Relaxed structures from a DFT study of the N vacancy at the threading mixed (a+c) dislocation in AlN (P63mc)

They can include metastable forms and reference structures, such as a clean host or a free molecule. Learned potentials proposed many of the starting structures, and made any amorphous part.

The defect in the dipole's cell (Al336N335, net moment 1 μB), relaxed in r2SCAN:
671
Lattice="18.421 -18.8895 1.8583 18.7425 18.8895 -2.6399 0 0 9.9566" pbc="T T T"
N 16.706 11.741 -1.478
N 22.893 11.656 -1.546
Al 27.512 7.244 -1.381
N 19.828 11.699 -1.43
N 15.285 14.5 -1.384
Al 25.947 9.856 -1.262
N 18.452 14.421 -1.257
N 21.544 14.378 -1.285
Al 24.456 7.205 -1.07
Al 13.502 9.936 -1.145
Al 26.117 4.574 -1.029
Al 15.119 7.201 -0.995
Al 22.883 9.871 -0.997
Al 24.46 12.522 -1.019
N 20.372 17.099 -0.982
N 17.289 17.155 -0.976
Al 18.27 7.213 -0.882
Al 21.383 7.201 -0.906
Al 16.659 9.918 -0.943
Al 19.792 9.895 -0.893
Al 15.137 12.651 -0.946
Al 27.908 2.022 -0.773
Al 16.846 4.515 -0.792
Al 19.975 4.519 -0.763
Al 23.064 4.519 -0.834
Al 18.296 12.602 -0.801
Al 21.403 12.57 -0.826
Al 34.448 1.009 -0.663
Al 24.853 1.851 -0.658
Al 31.307 1.373 -0.611
Al 18.689 1.822 -0.57
Al 21.777 1.821 -0.591
Al 16.939 15.337 -0.614
Al 20.055 15.285 -0.584
Al 29.574 -0.507 -0.506
Al 23.597 -0.878 -0.37
Al 26.665 -0.806 -0.378
N 31.872 4.766 -0.347
Al 18.887 18.013 -0.284
Al 25.465 -3.568 -0.093
Al 9.434 0.452 -0.067
Al 33.374 3.737 -0.133
N 30.391 -4.297 -0.009
N 7.088 4.412 -0.012
Al 28.653 -3.471 0.133
Al 6.539 0.776 0.054
Al 3.476 0.867 0.058
Al 27.194 -6.253 0.2
Al 13.181 -3.674 0.239
N 8.837 7.097 0.311
Al 5.419 3.535 0.389
N 28.962 4.724 0.356
N 10.373 4.267 0.487
N 27.452 7.272 0.501
N 10.411 9.913 0.469
Al 30.359 -6.138 0.558
N 8.712 -4.661 0.635
Al 8.614 3.43 0.605
Al 30.526 3.823 0.605
N 25.902 9.889 0.624
Al 11.769 -6.361 0.713
Al 7.193 6.204 0.706
N 11.969 7.112 0.661
N 7.173 -7.276 0.795
N 24.43 7.21 0.816
N 13.525 9.94 0.772
N 32.636 -1.614 0.93
N 26.08 4.557 0.853
Al 29.036 6.436 0.937
N 15.133 7.189 0.918
N 22.857 9.888 0.895
N 24.41 12.563 0.869
Al 10.259 -9.002 0.986
Al 10.267 -3.871 1
N 13.684 4.409 0.971
Al 10.364 6.12 1.05
N 18.279 7.206 1.022
N 21.379 7.199 0.99
N 16.669 9.921 0.964
N 19.785 9.904 1.008
N 15.157 12.665 0.965
Al 32.219 -3.429 1.099
N 27.957 1.973 1.108
N 16.865 4.494 1.116
N 19.989 4.505 1.138
N 23.065 4.506 1.059
Al 27.477 9.024 1.059
N 18.284 12.621 1.102
N 21.371 12.597 1.071
Al 8.742 -6.409 1.207
N 5.812 -4.576 1.166
N 34.501 1.034 1.24
N 24.882 1.823 1.236
Al 11.942 8.967 1.204
N 31.489 1.258 1.284
N 12.503 1.611 1.336
N 15.612 1.763 1.322
N 18.712 1.802 1.332
N 21.802 1.802 1.309
Al 26.001 6.348 1.323
N 20.006 15.319 1.317
N 16.901 15.359 1.292
N 29.555 -0.553 1.351
Al 27.669 3.771 1.421
Al 13.562 6.255 1.425
Al 24.417 8.985 1.379
Al 13.522 11.776 1.364
N 7.785 -1.967 1.5
N 20.536 -0.906 1.543
N 23.617 -0.901 1.529
N 26.674 -0.84 1.511
Al 12.166 3.438 1.549
Al 15.082 9.018 1.463
Al 22.909 11.653 1.542
N 4.712 -1.837 1.602
N 11.32 -1.327 1.638
N 14.358 -0.992 1.642
N 17.448 -0.915 1.577
Al 34.255 -0.79 1.6
Al 16.724 6.313 1.602
Al 19.852 6.311 1.64
Al 22.944 6.305 1.553
Al 18.228 9.011 1.584
Al 21.339 8.989 1.557
Al 16.695 11.722 1.591
Al 19.827 11.688 1.649
N 18.84 18.051 1.615
N 22.312 -14.389 1.711
N 19.192 -14.337 1.721
Al 7.373 -3.748 1.729
N 22.357 -3.618 1.747
Al 15.33 3.583 1.724
Al 24.639 3.633 1.651
N 33.37 3.778 1.739
Al 15.265 14.446 1.68
N 19.255 -3.609 1.764
N 25.49 -3.594 1.815
Al 31.309 -0.535 1.779
N 9.409 0.485 1.795
Al 18.464 3.615 1.783
Al 21.566 3.612 1.761
Al 18.432 14.394 1.817
Al 21.532 14.357 1.797
Al 18.811 -17.974 1.935
N 16.141 -14.256 1.872
N 20.93 -11.685 1.873
N 24.078 -11.738 1.936
N 22.553 -9.019 1.942
N 20.948 -6.314 1.885
N 24.074 -6.322 1.928
N 16.183 -3.627 1.872
N 6.548 0.817 1.945
Al 23.386 0.918 1.948
Al 26.497 1.001 1.872
Al 29.636 1.47 1.906
N 17.836 -11.635 1.968
N 19.436 -8.985 1.962
N 17.853 -6.298 1.968
Al 4.381 -3.646 1.978
N 28.674 -3.486 2.029
Al 14.131 0.836 2.017
N 3.497 0.896 1.957
Al 17.205 0.901 1.999
Al 20.293 0.908 1.984
Al 33.041 1.989 2.017
N 16.353 -8.961 2.132
N 25.698 -9.03 2.067
N 27.223 -6.267 2.11
N 13.156 -3.751 2.107
Al 17.269 17.125 2.098
Al 20.347 17.073 2.093
Al 20.716 -15.297 2.209
N 14.777 -11.573 2.24
N 14.786 -6.328 2.19
Al 19.028 -1.798 2.218
Al 22.113 -1.799 2.195
Al 25.204 -1.762 2.208
Al 28.292 -1.633 2.197
Al 11.169 0.524 2.183
Al 17.642 -15.252 2.285
Al 15.954 -1.818 2.29
Al 9.483 -1.489 2.338
Al 6.332 -1.019 2.279
Al 3.227 -0.925 2.33
N 5.443 3.571 2.296
Al 19.368 -12.578 2.448
Al 22.469 -12.618 2.426
Al 20.825 -4.504 2.387
Al 23.945 -4.498 2.413
Al 12.902 -1.961 2.401
N 30.404 3.625 2.429
Al 20.985 -9.901 2.516
N 13.274 -8.95 2.452
Al 19.412 -7.194 2.531
Al 22.513 -7.211 2.504
N 30.409 -6.141 2.481
Al 17.749 -4.498 2.461
N 8.627 3.434 2.495
Al 16.312 -12.522 2.632
Al 17.904 -9.871 2.619
Al 24.106 -9.932 2.563
Al 25.652 -7.199 2.612
N 11.717 -6.329 2.592
Al 27.121 -4.419 2.563
N 7.222 6.223 2.616
N 11.725 -11.556 2.674
Al 16.352 -7.189 2.698
Al 14.724 -4.54 2.66
Al 8.182 1.591 2.652
Al 5.097 1.741 2.655
Al 2.011 1.801 2.653
Al 27.248 -9.951 2.76
N 10.141 -3.652 2.771
Al 31.925 4.582 2.76
N 28.986 6.322 2.823
Al 14.848 -9.831 2.881
N 10.206 -8.976 2.867
Al 28.802 -7.126 2.873
N 27.436 8.973 2.942
Al 13.297 -12.439 3.034
Al 13.301 -7.19 3.015
N 32.164 -3.444 2.98
N 10.42 6.122 2.973
N 8.686 -6.353 3.086
Al 11.704 -4.542 3.106
Al 30.427 -4.308 3.076
Al 7.092 4.372 3.051
N 11.976 8.956 3.121
N 25.945 6.309 3.21
Al 11.794 -9.825 3.275
N 27.563 3.677 3.301
N 13.589 6.241 3.335
N 24.379 8.966 3.269
N 13.547 11.783 3.282
N 12.146 3.45 3.441
N 22.903 6.281 3.449
Al 8.807 7.084 3.371
N 15.099 9.016 3.375
N 22.892 11.657 3.433
Al 10.264 -7.232 3.457
N 34.215 -0.759 3.492
N 24.572 3.592 3.545
Al 29.175 4.554 3.519
N 16.719 6.3 3.508
N 19.827 6.295 3.541
N 18.226 9.01 3.488
N 21.319 8.983 3.454
Al 10.382 9.905 3.531
N 16.709 11.736 3.501
N 19.828 11.7 3.549
N 7.275 -3.661 3.596
N 15.308 3.563 3.631
Al 10.422 4.295 3.573
Al 27.512 7.22 3.59
N 15.302 14.482 3.594
N 31.305 -0.516 3.658
N 18.429 3.59 3.687
N 21.518 3.581 3.66
Al 11.951 7.121 3.721
Al 25.947 9.851 3.718
N 18.452 14.426 3.723
N 21.544 14.38 3.693
N 18.839 -17.946 3.837
Al 8.83 -4.618 3.752
N 23.329 0.877 3.849
N 26.415 0.939 3.775
N 29.485 1.276 3.771
Al 13.502 9.935 3.833
Al 7.219 -7.253 3.894
N 4.315 -3.6 3.87
N 14.104 0.802 3.913
N 17.169 0.867 3.898
N 20.247 0.874 3.885
N 33.007 2.062 3.902
Al 26.09 4.577 3.949
Al 24.451 7.206 3.909
Al 32.633 -1.652 3.966
Al 13.661 4.451 4.032
Al 15.118 7.2 3.983
Al 16.66 9.916 4.036
Al 22.882 9.872 3.981
Al 24.46 12.521 3.96
Al 15.142 12.641 4.038
N 20.366 17.103 3.996
N 17.275 17.166 4.004
N 20.736 -15.269 4.113
N 18.986 -1.832 4.118
N 22.074 -1.834 4.097
N 25.17 -1.807 4.111
N 28.252 -1.706 4.098
N 11.15 0.556 4.058
Al 23.053 4.519 4.145
Al 18.269 7.213 4.097
Al 21.379 7.202 4.072
Al 19.791 9.896 4.086
N 17.655 -15.225 4.181
N 15.912 -1.858 4.187
N 9.423 -1.38 4.241
N 6.273 -0.965 4.182
N 3.172 -0.88 4.231
Al 27.876 2.007 4.202
Al 16.844 4.515 4.186
Al 19.971 4.519 4.216
Al 18.297 12.603 4.177
Al 21.403 12.571 4.153
N 19.368 -12.558 4.344
N 22.482 -12.595 4.329
Al 5.825 -4.596 4.263
N 20.795 -4.527 4.288
N 23.929 -4.522 4.321
N 12.881 -2.017 4.28
Al 34.451 0.992 4.327
Al 31.331 1.334 4.262
Al 24.848 1.847 4.31
N 20.98 -9.893 4.415
N 19.386 -7.203 4.427
N 22.504 -7.218 4.408
N 17.706 -4.527 4.355
Al 29.592 -0.519 4.402
Al 12.503 1.676 4.406
Al 15.595 1.794 4.396
Al 18.688 1.821 4.408
Al 21.775 1.82 4.385
Al 16.938 15.339 4.366
Al 20.055 15.287 4.395
N 16.297 -12.506 4.516
N 17.881 -9.865 4.511
N 24.118 -9.926 4.471
N 25.662 -7.212 4.525
N 14.661 -4.579 4.544
N 27.121 -4.456 4.48
N 8.131 1.654 4.543
Al 17.354 -17.036 4.562
N 16.306 -7.207 4.587
Al 7.732 -2.04 4.599
Al 20.514 -0.888 4.62
Al 23.595 -0.88 4.608
Al 26.665 -0.807 4.593
N 1.963 1.842 4.555
N 5.054 1.787 4.555
N 31.84 4.686 4.632
N 27.277 -9.959 4.676
Al 4.681 -1.868 4.679
Al 11.288 -1.209 4.734
Al 14.343 -0.95 4.718
Al 17.431 -0.892 4.655
Al 18.88 18.014 4.697
Al 19.231 -14.37 4.803
Al 22.334 -14.418 4.785
N 14.802 -9.853 4.767
N 28.835 -7.143 4.792
Al 19.24 -3.593 4.843
Al 22.335 -3.6 4.82
Al 33.391 3.735 4.847
N 13.247 -12.505 4.906
N 13.242 -7.226 4.9
Al 25.463 -3.57 4.883
Al 9.434 0.453 4.911
Al 16.19 -14.307 4.954
Al 24.072 -11.75 5.005
Al 20.943 -11.698 4.951
Al 19.444 -8.986 5.044
Al 22.546 -9.017 5.016
Al 20.939 -6.303 4.963
Al 24.054 -6.308 5
N 11.619 -4.627 4.975
N 30.4 -4.293 4.975
Al 16.179 -3.603 4.957
Al 6.538 0.777 5.033
Al 3.475 0.867 5.037
N 7.088 4.412 4.967
Al 17.866 -11.655 5.054
Al 25.677 -9.031 5.134
Al 17.855 -6.29 5.052
Al 28.647 -3.469 5.097
N 11.744 -9.875 5.156
Al 16.373 -8.971 5.222
Al 27.193 -6.254 5.178
Al 13.18 -3.677 5.219
Al 14.819 -11.629 5.334
N 10.206 -7.275 5.337
Al 14.804 -6.314 5.285
N 8.837 7.096 5.289
Al 5.419 3.536 5.367
N 29.088 4.54 5.426
N 10.41 9.911 5.447
Al 13.314 -8.978 5.549
Al 30.358 -6.144 5.535
N 10.373 4.267 5.465
N 27.473 7.22 5.469
N 8.712 -4.665 5.613
Al 8.614 3.43 5.583
N 11.969 7.112 5.64
N 25.913 9.871 5.602
Al 11.768 -6.367 5.693
Al 7.193 6.204 5.684
N 13.524 9.94 5.75
Al 11.8 -11.626 5.783
N 7.173 -7.279 5.776
N 26.083 4.546 5.832
N 24.438 7.203 5.798
N 24.414 12.556 5.847
N 32.633 -1.636 5.868
Al 30.69 3.746 5.864
N 13.684 4.409 5.949
Al 29.059 6.355 5.877
N 15.133 7.19 5.896
N 16.668 9.924 5.944
N 22.861 9.885 5.874
N 15.15 12.673 5.948
Al 10.262 -9.018 5.967
Al 10.267 -3.876 5.979
Al 32.207 -3.483 6.022
N 23.063 4.505 6.039
Al 10.364 6.12 6.028
N 18.279 7.207 6.001
N 21.38 7.199 5.969
Al 27.49 8.989 6.027
N 19.785 9.905 5.986
N 21.372 12.595 6.049
N 5.812 -4.576 6.145
N 27.909 1.905 6.088
N 31.186 1.86 6.112
N 16.865 4.494 6.094
N 19.988 4.505 6.117
N 18.283 12.622 6.08
Al 8.743 -6.414 6.186
N 34.404 1.047 6.238
N 24.869 1.818 6.211
Al 11.941 8.967 6.183
N 29.597 -0.612 6.284
N 12.502 1.61 6.314
N 15.612 1.763 6.3
N 18.71 1.802 6.31
N 21.797 1.802 6.286
Al 26.01 6.336 6.305
Al 13.519 11.776 6.344
N 20.005 15.319 6.296
N 16.893 15.363 6.27
Al 27.645 3.706 6.372
Al 13.562 6.255 6.403
Al 15.082 9.019 6.442
Al 24.421 8.98 6.357
N 17.3 -16.996 6.467
N 7.785 -1.968 6.479
N 20.536 -0.906 6.521
N 23.618 -0.902 6.509
N 26.679 -0.849 6.495
Al 12.166 3.438 6.527
Al 22.946 6.304 6.531
Al 21.34 8.989 6.536
Al 22.911 11.651 6.52
N 4.71 -1.836 6.581
N 11.319 -1.328 6.617
N 14.357 -0.993 6.62
N 17.448 -0.916 6.556
Al 34.232 -0.793 6.584
Al 24.634 3.63 6.629
Al 16.724 6.313 6.581
Al 19.852 6.311 6.619
Al 18.228 9.012 6.563
Al 16.691 11.727 6.571
Al 19.827 11.688 6.627
N 18.842 18.052 6.594
N 22.312 -14.389 6.69
N 19.194 -14.337 6.7
Al 7.374 -3.749 6.707
N 19.255 -3.61 6.742
N 22.356 -3.619 6.725
Al 15.33 3.583 6.703
Al 21.564 3.612 6.74
N 33.362 3.834 6.734
Al 15.242 14.465 6.655
N 16.144 -14.258 6.841
N 25.489 -3.599 6.792
Al 31.259 -0.887 6.843
N 9.408 0.484 6.774
Al 29.504 1.209 6.807
Al 18.463 3.615 6.761
Al 18.427 14.395 6.794
Al 21.531 14.356 6.776
Al 18.812 -17.977 6.917
N 20.93 -11.685 6.852
N 24.078 -11.738 6.914
N 17.835 -11.636 6.945
N 19.435 -8.986 6.94
N 22.553 -9.019 6.92
N 17.851 -6.301 6.946
N 20.948 -6.314 6.863
N 24.073 -6.323 6.906
N 16.181 -3.629 6.85
N 6.545 0.816 6.923
N 3.488 0.896 6.936
Al 23.376 0.917 6.928
Al 26.453 0.981 6.872
N 25.698 -9.031 7.045
Al 4.382 -3.646 6.956
N 28.67 -3.487 6.997
Al 14.131 0.836 6.995
Al 17.204 0.901 6.977
Al 20.29 0.908 6.963
Al 32.945 2.063 6.989
N 16.348 -8.968 7.11
N 27.222 -6.269 7.088
N 13.155 -3.753 7.086
Al 17.275 17.125 7.079
Al 20.348 17.074 7.072
Al 20.717 -15.297 7.188
N 14.768 -11.594 7.215
N 14.783 -6.332 7.169
Al 19.027 -1.799 7.196
Al 22.112 -1.8 7.174
Al 25.2 -1.771 7.187
Al 28.273 -1.658 7.192
Al 11.168 0.524 7.161
Al 17.644 -15.252 7.26
Al 15.954 -1.819 7.269
Al 9.483 -1.49 7.316
Al 6.331 -1.02 7.257
Al 3.224 -0.925 7.309
N 5.441 3.571 7.274
Al 19.368 -12.578 7.425
Al 22.469 -12.618 7.404
N 13.269 -8.962 7.431
Al 17.749 -4.499 7.439
Al 20.824 -4.505 7.366
Al 23.944 -4.501 7.392
Al 12.901 -1.963 7.379
Al 20.984 -9.901 7.494
Al 24.106 -9.933 7.541
Al 19.411 -7.195 7.509
Al 22.512 -7.212 7.482
N 30.405 -6.146 7.456
Al 27.119 -4.424 7.542
N 8.626 3.434 7.473
Al 16.315 -12.525 7.608
Al 17.903 -9.872 7.597
Al 25.651 -7.201 7.591
N 11.716 -6.335 7.571
Al 14.723 -4.543 7.638
Al 8.181 1.591 7.63
Al 5.093 1.741 7.633
Al 2 1.802 7.632
N 7.222 6.223 7.594
N 11.728 -11.591 7.654
Al 27.248 -9.952 7.738
Al 16.35 -7.193 7.675
N 10.141 -3.656 7.75
N 10.21 -8.992 7.845
Al 31.916 4.725 7.764
N 28.992 6.382 7.754
Al 14.844 -9.844 7.856
Al 28.8 -7.129 7.853
N 32.133 -3.428 7.914
N 27.437 8.982 7.913
Al 13.296 -12.488 7.995
Al 13.299 -7.199 7.993
Al 7.091 4.372 8.029
N 10.42 6.122 7.951
N 8.688 -6.36 8.063
Al 11.703 -4.547 8.085
Al 30.422 -4.316 8.055
N 11.976 8.956 8.1
N 27.604 3.67 8.231
N 25.962 6.308 8.194
N 24.382 8.964 8.247
Al 11.794 -9.85 8.251
N 13.59 6.241 8.314
Al 8.807 7.084 8.349
N 13.545 11.784 8.261
Al 10.264 -7.245 8.434
N 12.146 3.45 8.419
N 22.909 6.28 8.426
N 15.099 9.016 8.353
N 21.321 8.982 8.432
N 34.221 -0.755 8.475
N 24.592 3.594 8.522
Al 29.121 4.68 8.475
N 16.72 6.3 8.486
N 19.829 6.295 8.519
N 18.226 9.011 8.466
Al 10.383 9.905 8.51
N 7.276 -3.665 8.573
N 31.31 -0.512 8.613
N 15.309 3.563 8.609
N 21.525 3.582 8.639
Al 10.422 4.295 8.552
Al 8.83 -4.623 8.73
N 29.473 1.234 8.673
N 18.432 3.591 8.665
Al 11.952 7.121 8.7
N 18.811 -17.942 8.819
N 4.316 -3.603 8.848
N 23.333 0.881 8.829
N 26.425 0.951 8.77
Al 7.224 -7.264 8.87
N 14.104 0.803 8.891
N 17.17 0.869 8.877
N 20.249 0.876 8.864
N 32.975 2.074 8.865
Al 32.66 -1.612 9.021
N 11.15 0.557 9.036
Al 13.662 4.452 9.01
N 20.73 -15.269 9.091
N 18.988 -1.83 9.095
N 22.076 -1.832 9.075
N 25.172 -1.806 9.087
N 28.257 -1.709 9.079
N 17.642 -15.218 9.157
Al 5.827 -4.6 9.241
N 15.914 -1.855 9.165
N 9.425 -1.382 9.219
N 6.274 -0.966 9.16
N 3.173 -0.881 9.209
N 19.37 -12.558 9.322
N 22.482 -12.595 9.307
N 17.708 -4.523 9.333
N 20.796 -4.525 9.266
N 23.93 -4.521 9.299
N 12.882 -2.015 9.258
N 20.981 -9.892 9.394
N 24.118 -9.926 9.449
N 19.389 -7.2 9.405
N 22.505 -7.218 9.386
Al 12.503 1.676 9.384
Al 15.596 1.794 9.374
Al 17.319 -17.026 9.54
N 16.304 -12.49 9.495
N 17.886 -9.859 9.489
N 25.663 -7.212 9.504
N 14.663 -4.573 9.522
N 27.123 -4.454 9.458
N 8.131 1.653 9.521
N 1.964 1.843 9.531
N 5.055 1.787 9.533
N 16.312 -7.196 9.563
Al 7.734 -2.043 9.577
Al 17.432 -0.89 9.633
Al 20.515 -0.887 9.598
N 27.277 -9.96 9.655
N 14.814 -9.825 9.74
Al 4.683 -1.869 9.658
Al 11.289 -1.208 9.712
Al 14.344 -0.949 9.696
Al 19.226 -14.369 9.781
Al 22.331 -14.418 9.763
N 28.835 -7.144 9.771
Al 19.242 -3.591 9.821
Al 22.336 -3.599 9.799
Al 16.194 -14.284 9.946
N 13.265 -12.41 9.872
Al 20.944 -11.698 9.93
N 13.245 -7.214 9.877
Al 20.941 -6.301 9.941
Al 16.182 -3.6 9.935
Al 24.072 -11.75 9.983
Al 17.873 -11.647 10.033
Al 19.448 -8.983 10.022
Al 22.548 -9.017 9.995
Al 17.859 -6.284 10.03
Al 24.055 -6.308 9.979
N 11.62 -4.621 9.954
N 11.745 -9.84 10.13
Al 25.678 -9.031 10.113
Al 16.382 -8.957 10.199
Al 14.841 -11.587 10.313
N 10.205 -7.264 10.314
Al 14.807 -6.307 10.262
Al 13.321 -8.961 10.524
Al 11.802 -11.576 10.753
N 17.298 -16.989 11.434
